Relaxed point defects in GaAl4As5 (Imm2)

Each is one defect in a periodic cell, named by the atoms that it adds and removes. Nearby atoms may have rearranged, and its site needn't be the most stable one. Unless it was free, the lattice is the bulk crystal's, which may come from another functional.

One Al vacancy (Al23As30Ga6, net moment 2 μB), relaxed in r2SCAN:
59
Lattice="-4.014 0 11.3487 -6.021 10.0352 2.8372 0 -20.0704 -5.6744" pbc="T T T"
As -2.01 -16.054 -4.235
Al -1.993 -14.004 -2.868
As -4.007 -14.045 -1.423
As -4.011 -10.042 -1.421
As -4.013 -6.019 -1.399
Al -4.011 -16.051 0.003
Al -4.016 -12.044 0.001
Al -4.01 -8.035 0.003
Al -4.031 -3.97 -0.032
Ga -0.002 -0.003 -0.001
As -6.028 -12.043 1.418
As -2.003 -12.042 1.415
As -6.021 -8.034 1.422
As -2.008 -8.031 1.428
As -6.021 -4.017 1.417
As -2.018 -4.013 1.413
As -6.022 0.001 1.412
As -2.016 -0.007 1.412
As -6.025 4.016 1.427
Al -6.022 -6.02 2.84
Al -2.014 -6.018 2.843
Al -6.019 -2.005 2.827
Al -2.012 -2.009 2.833
Al -6.021 2 2.836
Al -2.016 1.998 2.839
Al -6.022 6.026 2.846
Al -6.031 -14.032 2.858
Ga -6.027 -10.052 2.851
As -4.016 -18.057 4.256
As -4.014 -14.084 4.251
As -8.036 -10.036 4.265
As -4.015 -10.027 4.26
As -8.032 -6.016 4.266
As -4.018 -6.031 4.263
As -4.017 -2.013 4.256
As -4.018 2.005 4.261
Al -4.016 -16.056 5.706
Al -7.983 -12.041 5.683
Al -8.024 -8.026 5.682
Al -4.017 -8.041 5.704
Al -8.02 -3.995 5.692
Al -4.016 -4.016 5.684
Ga -8.024 -0.019 5.688
Ga -4.016 -0.004 5.675
As -5.916 -12.042 7.01
As -6.027 -8.033 7.107
As -6.016 -4.016 7.105
As -6.017 -0.001 7.103
As -6.018 4.023 7.099
Ga -6.01 -10.087 8.47
Al -6.028 -6.027 8.523
Al -6.069 -2.006 8.521
Al -6.027 2.011 8.516
As -8.137 -2.007 9.846
As -4.016 -2.005 9.93
As -8.026 2.003 9.941
As -8.037 6.017 9.944
Ga -8.044 -0.05 11.303
Al -8.025 4.006 11.363
